Relaxed crystal structures

TiTa5C3 (C2/m), relaxed in r2SCAN:
{"group": "C2/m", "cell": {"a": 9.599, "b": 7.268, "c": 7.878, "beta": 114.99}, "sites": [["Ti", "4i", 0.0986, 0, 0.303], ["Ta", "4g", 0, 0.2934, 0], ["Ta", "4i", 0.234, 0, 0.0312], ["Ta", "4i", 0.4313, 0, 0.6361], ["Ta", "8j", 0.1647, 0.2055, 0.6649], ["C", "2a", 0, 0, 0], ["C", "2c", 0, 0, 0.5], ["C", "4i", 0.3308, 0, 0.3342], ["C", "4i", 0.3327, 0, 0.8333]]}

Ti8AlC4 (I4/m), relaxed in r2SCAN:
{"group": "I4/m", "cell": {"a": 10.59, "c": 3.114}, "sites": [["Ti", "8h", 0.0417, 0.3416, 0], ["Ti", "8h", 0.3113, 0.3517, 0], ["Al", "2a", 0, 0, 0], ["C", "8h", 0.1548, 0.6764, 0]]}

Ti8AlC4 (P63/mmc), relaxed in r2SCAN:
{"group": "P6_3/mmc", "cell": {"a": 3.071, "c": 42.638}, "sites": [["Ti", "4f", "1/3", "2/3", 0.0299], ["Ti", "4e", 0, 0, 0.0832], ["Ti", "4f", "2/3", "1/3", 0.1431], ["Ti", "4f", "1/3", "2/3", 0.1965], ["Al", "2d", "2/3", "1/3", 0.25], ["C", "4f", "2/3", "1/3", 0.0566], ["C", "4e", 0, 0, 0.1698]]}

Ti5Ga2C3 (R-3m), relaxed in r2SCAN:
{"group": "R-3m", "cell": {"a": 3.074, "c": 47.414}, "sites": [["Ti", "3a", 0, 0, 0], ["Ti", "6c", 0, 0, 0.1908], ["Ti", "6c", 0, 0, 0.2835], ["Ga", "6c", 0, 0, 0.0964], ["C", "3b", 0, 0, 0.5], ["C", "6c", 0, 0, 0.3606]]}
